Relaxed point defects in MgMo2O7 (P21/c)

Each is one defect in a periodic cell, named by the atoms that it adds and removes. Nearby atoms may have rearranged, and its site needn't be the most stable one. Unless it was free, the lattice is the bulk crystal's, which may come from another functional.

One Mg vacancy (Mg7Mo16O56, charge +2, atomic moments summing to 1.7 μB), loosely relaxed in r2SCAN:
79
Lattice="8.1385 -5.7078 0.0219 8.1385 5.7078 0.0219 1.7517 0 13.6362" pbc="T T T"
O 8.787 -3.951 0.817
O 8.912 1.759 0.942
O 9.017 4.615 0.945
O 9.089 -1.114 1.116
O 6.088 -0.889 1.063
O 14.234 -0.885 1.24
Mg 7.536 3.227 1.236
Mg 7.459 -2.415 1.267
O 6.002 1.931 1.406
Mo 1.539 0.384 1.477
O 3.427 0.433 1.461
O 11.716 0.472 1.525
O 5.985 -3.928 1.657
Mo 9.798 0.366 1.653
Mo 5.256 0.433 1.844
Mo 13.44 0.293 2.195
O 1.092 0.362 3.153
O 7.93 3.644 3.221
O 7.628 -2.155 3.259
O 9.469 0.395 3.312
O 12.364 -1.138 3.425
O 5.414 0.246 3.546
O 14.574 0.193 3.811
O 12.378 1.88 3.984
Mo 7.743 4.831 4.455
Mo 8.089 -1.782 4.895
Mo 11.841 -1.788 4.983
O 10.002 -1.901 5.062
O 12.832 2.111 5.094
O 4.452 2.364 5.201
O 10.252 3.188 5.307
O 7.304 -0.316 5.462
Mg 5.561 0.682 5.489
O 1.002 -0.135 5.69
O 7.018 3.926 5.679
O 7.491 -3.049 5.859
O 4.021 -0.614 5.903
O 12.395 -0.673 6.162
Mo 10.529 4.543 6.254
O 5.639 1.014 7.562
O 5.752 -1.924 7.922
O 2.746 0.635 7.864
O 11.088 -2.218 8.034
O 10.749 3.739 7.985
O 10.936 0.9 8.072
O 13.826 0.943 8.124
Mg 12.494 -0.593 8.164
Mg 4.455 -0.487 8.202
O 8.436 -3.531 8.398
O 14.052 -1.954 8.356
O 8.356 1.905 8.416
Mo 6.533 -3.337 8.611
Mo 6.486 2.167 8.649
Mo 10.242 -3.598 8.665
Mo 10.121 2.181 8.83
O 4.306 -0.723 10.121
O 8.732 4.054 10.127
O 12.36 -0.666 10.174
O 6.061 1.787 10.242
O 10.608 -3.72 10.34
O 6.271 -3.216 10.288
O 8.672 -1.239 10.26
O 10.587 2.044 10.463
Mo 4.697 -0.899 11.802
Mo 12.812 -0.933 11.815
Mo 8.401 4.507 11.755
Mo 8.385 -1.034 11.918
O 14.683 -1.051 12.004
O 17.321 0.302 12.109
O 6.515 -0.8 12.161
Mg 10.567 -3.835 12.352
O 12.057 -2.379 12.366
O 9.256 0.396 12.362
O 12.134 3.348 12.406
Mg 10.704 1.85 12.514
O 3.895 0.414 12.654
O 12.152 0.402 12.742
O 9.095 -2.444 12.759
O 9.14 3.255 12.771

One Mg vacancy (Mg7Mo16O56, charge +1, atomic moments summing to 0.8 μB), loosely relaxed in r2SCAN:
79
Lattice="8.1385 -5.7078 0.0219 8.1385 5.7078 0.0219 1.7517 0 13.6362" pbc="T T T"
O 8.72 -3.438 0.881
O 8.92 2.25 0.959
O 5.912 -0.512 1.051
O 14.065 -0.547 1.119
O 5.759 -3.469 1.241
Mg 7.239 -2.053 1.196
Mg 7.41 3.789 1.274
O 8.915 5.179 1.401
O 8.775 -0.517 1.521
O 3.388 0.979 1.465
O 6.068 2.258 1.472
Mo 9.639 -4.701 1.733
Mo 5.196 0.833 1.909
O 11.354 0.81 1.932
Mo 13.309 0.785 2.006
Mo 9.527 0.958 1.975
O 7.412 -2.237 3.21
O 7.817 3.642 3.297
O 9.417 -4.383 3.388
O 12.187 -1.701 3.447
O 5.411 0.548 3.6
O 13.918 0.764 3.572
O 8.962 1.375 3.615
O 4.123 -2.357 3.737
Mo 7.93 -2.13 4.835
Mo 8.263 2.989 4.806
Mo 11.653 -1.996 5.039
O 9.727 -1.835 5.002
O 10.088 2.798 5.429
Mo 11.878 3.302 5.397
O 7.06 -0.825 5.536
O 4.138 2.164 5.522
Mg 5.518 0.675 5.606
O 7.146 1.933 5.581
O 15.273 -1.115 5.696
O 7.429 -3.565 5.83
O 4.144 -0.798 6.016
O 8.438 4.652 5.964
O 12.309 -0.757 6.058
O 13.026 2.175 6.161
Mo 6.411 -3.591 7.532
O 5.646 0.722 7.717
O 10.776 -2.202 7.945
O 11.009 3.485 7.967
O 13.815 -2.179 8.132
Mg 12.302 -0.768 8.099
Mg 4.131 -0.636 8.137
O 2.603 0.726 8.081
O 10.876 0.716 8.124
O 13.855 0.699 8.205
O 8.121 -3.57 8.342
O 5.701 -2.208 8.264
O 8.318 2.171 8.305
Mo 6.453 2.064 8.598
Mo 9.979 -3.551 8.706
Mo 10.151 2.155 8.73
O 12.351 -0.716 10.122
O 4.224 -0.503 10.113
O 8.538 -0.666 10.303
O 6.158 1.865 10.253
O 8.557 4.785 10.348
O 10.276 -3.459 10.403
O 10.41 2.24 10.429
Mo 12.656 -0.716 11.821
Mo 4.53 -0.575 11.812
Mo 16.378 -0.69 12.017
Mo 8.237 -0.543 11.965
O 14.487 -0.706 12.172
O 6.353 -0.531 12.171
O 8.901 -4.854 12.399
Mg 10.402 -3.475 12.42
O 12.035 3.637 12.419
O 11.931 -2.134 12.479
O 8.989 0.923 12.487
Mg 10.549 2.235 12.456
O 3.67 0.724 12.61
O 11.897 0.68 12.553
O 9.046 -1.932 12.751
O 9.154 3.735 12.849

One Mg vacancy (Mg7Mo16O56, charge +3, atomic moments summing to 0.8 μB), loosely relaxed in r2SCAN:
79
Lattice="8.1385 -5.7078 0.0219 8.1385 5.7078 0.0219 1.7517 0 13.6362" pbc="T T T"
O 8.684 -3.473 0.837
O 5.689 -3.352 1.03
O 14.183 -0.446 0.975
O 8.796 2.232 0.976
Mg 7.174 -2.014 1.085
O 5.898 -0.399 1.081
O 8.779 -0.68 1.271
Mg 7.431 3.821 1.327
Mo 9.645 0.774 1.425
O 3.322 1.059 1.647
O 5.999 2.367 1.557
O 8.9 5.233 1.598
O 11.439 0.632 1.747
Mo 13.36 0.876 1.815
Mo 9.578 -4.616 1.857
Mo 5.17 0.908 1.977
O 7.422 -2.178 3.12
O 9.18 1.024 3.335
O 13.924 0.91 3.397
O 7.91 3.512 3.408
O 9.235 -4.127 3.471
O 5.466 0.594 3.654
O 3.999 -2.377 3.831
O 12.219 -1.883 3.751
Mo 8.553 2.325 4.442
Mo 7.98 -2.288 4.732
O 9.784 -1.959 5.126
Mo 11.65 -2.165 5.305
O 7.182 -0.979 5.501
O 14.156 -0.621 5.5
O 7.287 1.806 5.493
O 9.943 2.925 5.485
Mo 11.846 3.335 5.509
O 7.342 -3.677 5.735
Mg 5.681 0.579 5.653
O 4.098 1.983 5.666
O 4.259 -0.796 6.059
O 15.074 -1.027 6.173
O 12.967 2.154 6.192
O 12.66 -0.87 6.252
Mo 6.502 -3.538 7.505
O 10.954 -2.129 7.735
O 5.725 0.776 7.749
O 11.058 3.503 7.879
O 10.941 0.735 8.096
O 2.671 0.812 8.095
O 8.244 -3.456 8.234
O 5.79 -2.135 8.165
Mg 4.192 -0.597 8.157
Mg 12.421 -0.689 8.339
O 13.957 0.78 8.259
O 8.376 2.192 8.337
O 13.811 -2.183 8.536
Mo 10.094 -3.414 8.618
Mo 6.534 2.034 8.743
Mo 10.212 2.179 8.698
O 4.245 -0.588 10.116
O 8.552 -0.714 10.18
O 10.411 -3.242 10.3
O 12.244 -0.427 10.34
O 6.35 1.611 10.369
O 10.536 2.278 10.384
O 8.379 4.615 10.394
Mo 4.563 -0.613 11.816
Mo 8.25 -0.55 11.838
Mo 16.359 -0.689 12.046
Mo 12.636 -0.614 12.001
O 8.968 -4.851 12.201
O 6.391 -0.634 12.158
O 14.432 -0.587 12.27
O 9.01 0.926 12.349
Mg 10.452 -3.485 12.357
Mg 10.483 2.314 12.395
O 12.004 -2.109 12.522
O 12.026 3.628 12.465
O 3.737 0.735 12.56
O 9.094 -1.902 12.658
O 9.169 3.771 12.881
O 11.844 0.709 13

One Mo vacancy (Mg8Mo15O56, charge -4), loosely relaxed in r2SCAN:
79
Lattice="8.1385 -5.7078 0.0219 8.1385 5.7078 0.0219 1.7517 0 13.6362" pbc="T T T"
O 8.706 -3.597 0.997
O 5.98 -0.556 0.981
O 8.799 2.047 0.997
O 14.055 -0.666 1.183
O 5.795 2.158 1.279
O 8.954 4.982 1.411
O 5.826 -3.705 1.454
Mg 7.263 -2.148 1.452
O 8.865 -0.807 1.487
O 11.467 0.754 1.484
O 3.34 1.043 1.487
Mg 7.395 3.545 1.466
Mo 1.509 0.82 1.811
Mo 9.658 0.716 1.87
Mo 5.189 0.675 1.98
Mo 13.319 0.574 2.241
O 4.133 -0.936 2.939
O 12.048 -1.019 3.236
O 6.577 -1.989 3.416
O 7.575 3.418 3.427
O 9.404 -4.668 3.485
O 5.982 0.796 3.531
O 9.405 0.977 3.513
O 14.269 0.385 3.69
O 12.325 2.16 3.75
Mo 4.974 -2.021 4.139
Mo 11.702 -1.677 4.856
O 4.097 2.339 4.965
Mo 8.028 3.371 5.135
O 10.041 -1.588 5.178
O 9.696 3.141 5.386
Mg 5.44 0.99 5.453
O 4.687 -0.87 5.611
O 5.704 -3.324 5.683
Mg 14.285 0.492 5.734
O 15.74 -0.799 5.904
O 12.648 -0.682 6.036
O 7.034 2.095 6.007
O 7.065 -3.177 6.316
O 5.43 0.809 7.547
Mg 4.135 -0.791 7.656
O 2.693 0.661 7.908
O 13.957 0.718 7.871
O 8.577 -3.251 8.137
Mg 12.552 -0.701 8.088
O 10.862 3.526 8.099
O 11.265 -2.253 8.184
O 14.055 -2.108 8.163
O 11.075 0.707 8.187
Mo 6.591 -3.445 8.323
O 5.506 -2.081 8.315
O 8.424 1.9 8.283
Mo 6.514 1.997 8.337
Mo 10.252 -3.583 8.687
Mo 10.194 2.079 8.768
O 6.872 -3.671 10.017
O 4.18 -0.518 10.049
O 6.3 1.669 9.998
O 12.637 -0.632 10.147
O 10.311 -3.718 10.434
O 8.604 -0.875 10.44
O 10.325 2.145 10.503
O 8.346 4.702 10.614
Mo 4.495 -0.657 11.724
Mo 12.658 -0.743 11.866
O 6.321 -0.664 12.13
Mo 8.218 -0.708 12.083
O 11.842 -2.191 12.345
Mo 16.295 -0.764 12.3
O 11.954 3.558 12.318
Mg 10.374 -3.587 12.481
O 14.396 -0.803 12.478
O 11.814 0.627 12.528
O 8.947 0.796 12.531
Mg 10.473 2.159 12.547
O 8.887 -4.945 12.612
O 3.678 0.653 12.554
O 9.019 -2.089 12.889
O 9.121 3.627 12.993

One Mo vacancy (Mg8Mo15O56, charge -2), loosely relaxed in r2SCAN:
79
Lattice="8.1385 -5.7078 0.0219 8.1385 5.7078 0.0219 1.7517 0 13.6362" pbc="T T T"
O 6.042 -0.731 0.748
O 8.741 2.136 0.937
O 14.078 -0.683 1.115
O 5.534 2.078 1.091
O 5.797 -3.645 1.162
O 8.911 -3.285 1.19
Mg 7.01 3.305 1.183
Mg 7.319 -2.133 1.358
O 3.415 0.203 1.452
O 11.413 0.748 1.588
Mo 5.073 0.479 1.705
O 8.732 -0.541 1.821
Mo 13.276 0.666 1.922
Mo 9.582 0.945 1.973
O 8.851 -4.097 2.388
O 7.556 3.589 3.071
O 6.907 -2.358 3.298
O 3.738 -2.197 3.389
O 11.829 -1.553 3.379
O 5.536 0.387 3.404
O 9.308 -3.288 3.537
O 13.695 0.682 3.592
O 9.38 1.476 3.588
Mo 7.867 -2.369 4.747
Mo 7.899 3.492 4.776
Mo 11.52 -2.079 4.979
Mo 11.571 3.475 5.07
O 4.169 2.093 5.246
Mg 5.719 0.57 5.349
O 9.696 3.631 5.301
O 9.743 -2.033 5.45
O 7.343 -0.815 5.394
O 15.294 -0.825 5.491
O 7.098 2.127 5.502
Mg 13.82 0.633 5.619
O 12.243 1.983 5.641
O 7.13 -3.606 5.797
O 4.28 -0.871 5.838
O 12.393 -0.862 5.996
O 5.738 0.685 7.501
O 13.902 0.665 7.705
O 11.037 3.452 7.904
O 5.833 -2.167 7.963
O 13.987 -2.199 8.031
Mg 4.333 -0.77 7.971
Mg 12.474 -0.796 8.051
O 2.895 0.663 8.217
O 11.015 0.66 8.177
O 8.44 2.062 8.176
O 11.088 -2.259 8.256
Mo 6.585 -3.647 8.448
O 8.469 -3.631 8.374
Mo 6.561 1.985 8.396
Mo 10.238 2.11 8.683
Mo 10.264 -3.639 8.909
O 4.47 -0.84 9.994
O 6.273 1.723 10.045
O 12.66 -0.7 10.083
O 14.384 1.903 10.126
O 10.403 2.263 10.396
O 8.732 5.059 10.44
O 8.66 -1.067 10.452
O 10.463 -3.632 10.622
Mo 4.691 -0.808 11.717
Mo 12.842 -0.674 11.801
O 6.486 -0.89 12.101
Mo 8.403 -0.803 12.118
Mo 16.53 -0.594 12.124
O 14.646 -0.484 12.245
O 3.961 0.627 12.347
O 12.25 -2.157 12.447
O 9.054 0.784 12.393
Mg 10.534 2.155 12.437
O 12.007 3.525 12.418
O 11.898 0.626 12.475
O 9.194 -4.914 12.722
Mg 10.8 -3.598 12.783
O 9.122 3.644 12.824
O 9.416 -2.06 12.876

One Mo vacancy (Mg8Mo15O56), loosely relaxed in r2SCAN:
79
Lattice="8.1385 -5.7078 0.0219 8.1385 5.7078 0.0219 1.7517 0 13.6362" pbc="T T T"
O 6.09 -0.635 0.915
O 8.809 2.105 0.934
O 8.936 -3.628 0.973
O 14.267 -0.601 1.171
O 5.628 2.163 1.237
Mg 7.151 3.34 1.217
O 6.104 -3.543 1.336
Mg 7.441 -1.994 1.329
O 9.045 -0.713 1.429
O 3.428 0.354 1.402
O 11.631 0.818 1.482
O 9.276 -4.698 1.668
Mo 5.092 0.579 1.8
Mo 9.753 0.829 1.768
Mo 13.445 0.749 1.934
O 9.11 -4.622 2.913
O 7.667 3.604 3.126
O 7.495 -2.101 3.323
O 9.524 1.097 3.426
O 3.734 -2.118 3.475
O 11.784 -1.741 3.49
O 5.402 0.473 3.529
O 13.685 0.668 3.637
Mo 7.855 3.558 4.854
Mo 7.803 -2.073 5.02
Mo 11.518 -2.042 5.135
Mo 11.537 3.497 5.15
O 9.647 3.497 5.348
O 9.635 -2.08 5.364
O 15.32 -0.695 5.52
Mg 5.543 0.706 5.499
O 4.065 2.12 5.47
O 6.963 2.226 5.531
O 7.093 -0.646 5.665
Mg 13.818 0.698 5.668
O 12.273 2.031 5.694
O 7.04 -3.467 5.756
O 4.192 -0.822 5.927
O 12.41 -0.773 6.014
O 5.637 0.77 7.641
O 13.869 0.725 7.768
O 11.032 -2.231 7.91
O 10.982 3.461 7.946
Mg 4.263 -0.75 8.035
O 5.777 -2.14 8.087
Mg 12.432 -0.731 8.11
O 2.785 0.68 8.087
O 13.925 -2.131 8.157
O 10.933 0.67 8.157
O 8.401 -3.563 8.326
O 8.365 2.077 8.275
Mo 6.491 2.049 8.542
Mo 6.528 -3.616 8.575
Mo 10.226 -3.566 8.703
Mo 10.182 2.117 8.723
O 4.422 -0.765 10.047
O 12.511 -0.649 10.142
O 6.202 1.791 10.191
O 14.368 1.899 10.256
O 8.647 4.789 10.328
O 10.529 -3.466 10.396
O 8.646 -1.066 10.449
O 10.435 2.22 10.427
Mo 4.671 -0.748 11.76
Mo 12.807 -0.686 11.841
Mo 16.504 -0.703 12.005
Mo 8.377 -0.794 12.102
O 6.484 -0.79 12.175
O 14.633 -0.624 12.234
O 9.134 -4.926 12.428
Mg 10.675 -3.571 12.385
O 3.867 0.654 12.384
O 9.089 0.753 12.411
Mg 10.573 2.153 12.447
O 12.029 3.56 12.443
O 12.149 -2.152 12.466
O 11.963 0.638 12.615
O 9.161 3.642 12.832
O 9.333 -2.106 12.903

One Mo vacancy (Mg8Mo15O56, charge +2), loosely relaxed in r2SCAN:
79
Lattice="8.1385 -5.7078 0.0219 8.1385 5.7078 0.0219 1.7517 0 13.6362" pbc="T T T"
O 8.931 -3.598 0.846
O 8.849 2.069 0.899
Mg 7.555 -2.089 1.036
O 6.136 -0.623 1.096
O 14.237 -0.515 1.122
Mg 7.474 3.613 1.235
O 9.009 4.988 1.273
O 6.001 2.17 1.408
O 11.625 0.817 1.548
O 6.144 -3.437 1.604
O 8.948 -0.724 1.553
O 3.497 0.711 1.572
Mo 1.6 0.776 1.712
Mo 9.726 0.818 1.813
Mo 5.323 0.674 1.935
Mo 13.443 0.783 1.973
O 7.606 3.638 3.278
O 9.372 -4.699 3.371
O 9.477 1.215 3.439
O 3.651 -1.903 3.479
O 5.651 0.506 3.64
O 13.623 0.477 3.664
O 10.753 -1.551 3.996
O 7.011 -2.384 4.752
Mo 7.862 3.614 4.976
O 8.166 -1.218 5.125
Mo 11.56 3.591 5.158
O 7.342 -3.38 5.377
O 3.848 2.179 5.357
O 9.679 3.522 5.411
Mo 11.195 -2.006 5.556
O 15.343 -0.622 5.645
Mg 13.724 0.597 5.643
Mg 5.397 0.935 5.555
O 12.421 2.139 5.578
O 6.935 2.279 5.656
O 8.923 -1.801 5.933
O 4.263 -0.734 5.918
O 12.386 -0.816 6.068
O 5.703 0.761 7.584
O 10.804 -2.221 7.655
O 13.85 0.788 7.723
O 11.099 3.46 7.885
O 5.921 -2.113 8.027
Mg 4.344 -0.748 8.025
O 2.801 0.702 8.054
O 10.914 0.674 8.072
O 13.826 -2.158 8.206
Mg 12.426 -0.687 8.184
O 8.402 2.186 8.209
O 8.366 -3.766 8.499
Mo 6.541 2.068 8.497
Mo 6.484 -3.62 8.657
Mo 10.192 -3.594 8.685
Mo 10.224 2.151 8.661
O 4.385 -0.697 10.025
O 8.622 -1.083 10.118
O 6.322 1.715 10.132
O 12.43 -0.638 10.151
O 8.597 4.637 10.224
O 10.693 -3.404 10.308
O 14.136 1.96 10.293
O 10.502 2.22 10.355
Mo 4.68 -0.779 11.729
Mo 8.364 -0.808 11.777
Mo 12.796 -0.703 11.845
Mo 16.501 -0.763 11.897
O 6.515 -0.837 12.099
O 9.168 -4.969 12.208
O 14.633 -0.632 12.165
O 9.063 0.715 12.192
Mg 10.691 -3.606 12.38
O 12.168 -2.19 12.446
Mg 10.563 2.11 12.414
O 12.065 3.51 12.369
O 3.922 0.59 12.512
O 9.25 -2.098 12.656
O 11.943 0.588 12.655
O 9.162 3.622 12.773

One Mo vacancy (Mg8Mo15O56, charge -3, atomic moments summing to 0.8 μB), loosely relaxed in r2SCAN:
79
Lattice="8.1385 -5.7078 0.0219 8.1385 5.7078 0.0219 1.7517 0 13.6362" pbc="T T T"
O 5.936 -0.521 0.936
O 8.696 -3.595 1.036
O 8.825 2.057 0.959
O 14.087 -0.68 1.195
O 5.885 2.197 1.228
Mg 7.227 -2.138 1.444
O 3.357 1.169 1.449
Mg 7.47 3.579 1.43
O 9.015 5 1.411
O 5.798 -3.726 1.456
O 8.815 -0.788 1.482
O 11.457 0.695 1.495
Mo 1.54 0.843 1.83
Mo 9.638 0.715 1.861
Mo 5.18 0.763 1.9
Mo 13.301 0.54 2.212
O 3.995 -0.896 2.852
O 6.499 -1.935 3.342
O 12.017 -1.102 3.277
O 7.597 3.439 3.395
O 9.441 -4.663 3.506
O 5.863 0.824 3.503
O 9.38 1.002 3.499
O 14.188 0.389 3.704
O 12.278 2.231 3.809
Mo 4.875 -1.914 4.025
Mo 11.627 -1.727 4.889
O 4.046 2.308 5.083
Mo 8.008 3.402 5.109
O 9.955 -1.658 5.17
O 9.676 3.206 5.385
Mg 5.433 0.976 5.454
O 5.907 -3.312 5.6
O 4.692 -0.913 5.608
Mg 14.146 0.407 5.716
O 15.675 -0.771 5.878
O 7.024 2.101 5.964
O 12.527 -0.671 6.078
O 6.97 -2.912 6.297
O 5.503 0.774 7.534
Mg 4.259 -0.806 7.74
O 13.972 0.754 7.824
O 2.761 0.64 7.987
O 14.009 -2.118 8.127
Mg 12.515 -0.725 8.101
O 11.031 3.484 8.075
O 11.173 -2.266 8.188
O 11.064 0.675 8.245
O 8.473 2.019 8.202
Mo 6.558 2.017 8.286
O 8.482 -3.46 8.356
O 5.715 -2.093 8.378
Mo 6.608 -3.566 8.607
Mo 10.273 -3.638 8.763
Mo 10.23 2.105 8.75
O 6.394 1.676 9.947
O 4.257 -0.522 10.021
O 12.671 -0.674 10.129
O 14.612 1.804 10.297
O 8.561 -1.009 10.444
O 10.41 -3.735 10.491
O 10.306 2.201 10.481
O 8.414 4.769 10.54
Mo 4.518 -0.662 11.713
Mo 12.701 -0.742 11.852
O 6.331 -0.667 12.14
Mo 8.226 -0.738 12.088
Mo 16.34 -0.74 12.231
O 11.971 3.554 12.286
O 11.873 -2.171 12.367
O 14.451 -0.813 12.448
O 3.702 0.647 12.545
O 11.858 0.638 12.49
O 8.991 0.768 12.453
Mg 10.495 2.156 12.522
O 8.908 -4.919 12.588
Mg 10.422 -3.579 12.556
O 9.026 -2.102 12.921
O 9.157 3.657 12.94

One Mo vacancy (Mg8Mo15O56, charge -1, atomic moments summing to 0.9 μB), loosely relaxed in r2SCAN:
79
Lattice="8.1385 -5.7078 0.0219 8.1385 5.7078 0.0219 1.7517 0 13.6362" pbc="T T T"
O 6.164 -0.622 0.861
O 8.833 2.183 0.942
O 8.67 5.384 0.921
O 8.716 -3.75 0.953
O 14.053 -0.558 1.17
Mg 7.322 3.643 1.229
O 5.887 -3.487 1.334
Mg 7.427 -2.105 1.313
O 5.93 2.249 1.275
O 8.944 -0.67 1.479
O 3.629 0.615 1.452
O 8.514 -4.936 1.651
O 11.493 0.832 1.666
Mo 5.29 0.684 1.796
Mo 9.624 0.873 1.861
Mo 13.332 0.789 2.007
O 7.656 3.691 3.22
O 7.515 -2.253 3.336
O 3.769 -2.161 3.521
O 11.857 -1.715 3.541
O 5.571 0.476 3.535
O 9.309 1.171 3.507
O 13.714 0.701 3.696
Mo 7.889 3.57 4.925
Mo 7.839 -2.138 5.023
Mo 11.565 -2.055 5.17
Mo 11.583 3.498 5.196
O 9.675 -2.117 5.357
O 9.697 3.522 5.386
Mg 5.619 0.695 5.48
O 4.131 2.11 5.489
O 7.135 -0.695 5.641
O 15.351 -0.707 5.642
O 7.011 2.223 5.601
Mg 13.846 0.684 5.71
O 7.096 -3.509 5.827
O 12.314 2.037 5.759
O 4.248 -0.809 5.946
O 12.427 -0.774 6.065
O 5.698 0.758 7.65
O 13.877 0.711 7.818
O 11.02 -2.229 7.925
O 11.031 3.484 7.947
O 5.833 -2.152 8.08
Mg 4.328 -0.744 8.054
O 13.924 -2.136 8.178
Mg 12.426 -0.738 8.151
O 2.854 0.684 8.205
O 10.952 0.692 8.175
O 8.406 2.104 8.277
O 8.43 -3.627 8.421
Mo 6.53 2.056 8.541
Mo 6.546 -3.628 8.612
Mo 10.22 2.151 8.738
Mo 10.259 -3.558 8.781
O 4.5 -0.842 10.04
O 12.422 -0.716 10.171
O 6.257 1.784 10.19
O 8.568 4.639 10.195
O 14.335 1.923 10.285
O 10.488 2.251 10.436
O 10.569 -3.385 10.46
O 8.509 -1.096 10.478
Mo 4.671 -0.755 11.765
Mo 16.446 -0.755 11.871
Mo 12.746 -0.727 11.872
Mo 8.353 -0.781 12.147
O 9.03 -4.934 12.2
O 14.587 -0.706 12.163
O 6.451 -0.763 12.254
O 3.879 0.686 12.278
O 9.124 0.76 12.361
Mg 10.618 -3.638 12.516
Mg 10.57 2.164 12.478
O 12 3.581 12.476
O 12.088 -2.157 12.561
O 11.972 0.645 12.628
O 9.133 3.67 12.763
O 9.309 -2.112 12.876

One Mo vacancy (Mg8Mo15O56, charge +1, atomic moments summing to 0.9 μB), loosely relaxed in r2SCAN:
79
Lattice="8.1385 -5.7078 0.0219 8.1385 5.7078 0.0219 1.7517 0 13.6362" pbc="T T T"
O 8.926 -3.607 0.864
O 8.858 2.064 0.906
Mg 7.561 -2.108 1.077
O 6.144 -0.651 1.15
O 14.229 -0.555 1.124
Mg 7.467 3.591 1.241
O 8.993 4.96 1.256
O 5.993 2.149 1.36
O 8.956 -0.734 1.543
O 3.494 0.683 1.512
O 11.624 0.812 1.515
O 6.132 -3.461 1.552
Mo 1.6 0.741 1.689
Mo 9.736 0.806 1.813
Mo 5.306 0.671 1.929
Mo 13.441 0.763 1.957
O 7.577 3.595 3.273
O 9.413 -4.77 3.356
O 9.502 1.199 3.441
O 3.624 -1.851 3.451
O 5.578 0.58 3.643
O 13.622 0.491 3.653
O 11.004 -1.592 3.755
O 7.161 -2.593 4.761
O 8.339 -1.434 4.913
Mo 7.832 3.581 4.977
Mo 11.533 3.627 5.133
O 11.928 -3.518 5.449
Mo 11.149 -1.961 5.394
O 9.653 3.542 5.402
O 12.371 2.165 5.548
O 7.326 -3.538 5.572
O 15.27 -0.682 5.639
Mg 13.716 0.646 5.645
Mg 5.34 0.958 5.581
O 6.94 2.233 5.673
O 9.177 -1.845 5.874
O 4.225 -0.717 5.926
O 12.265 -0.729 6.04
O 5.661 0.788 7.614
O 13.831 0.802 7.723
O 10.92 -2.215 7.776
O 11.063 3.485 7.915
Mg 4.304 -0.723 8.034
O 5.86 -2.089 8.057
Mg 12.386 -0.698 8.127
O 2.786 0.708 8.063
O 10.904 0.706 8.124
O 13.867 -2.109 8.154
O 8.384 2.188 8.236
O 8.361 -3.681 8.488
Mo 6.515 2.099 8.5
Mo 6.483 -3.593 8.628
Mo 10.206 -3.562 8.696
Mo 10.203 2.174 8.698
O 4.376 -0.686 10.049
O 12.465 -0.658 10.123
O 6.272 1.798 10.146
O 8.638 -1.02 10.172
O 8.609 4.658 10.244
O 14.182 1.964 10.279
O 10.646 -3.419 10.351
O 10.469 2.248 10.399
Mo 4.675 -0.763 11.749
Mo 8.366 -0.786 11.829
Mo 12.795 -0.707 11.82
Mo 16.499 -0.759 11.918
O 6.509 -0.798 12.134
O 14.628 -0.645 12.176
O 9.154 -4.966 12.258
O 9.061 0.732 12.265
Mg 10.674 -3.598 12.39
O 12.15 -2.179 12.443
Mg 10.57 2.123 12.432
O 12.072 3.522 12.398
O 3.91 0.603 12.528
O 11.941 0.598 12.609
O 9.242 -2.092 12.694
O 9.156 3.614 12.781
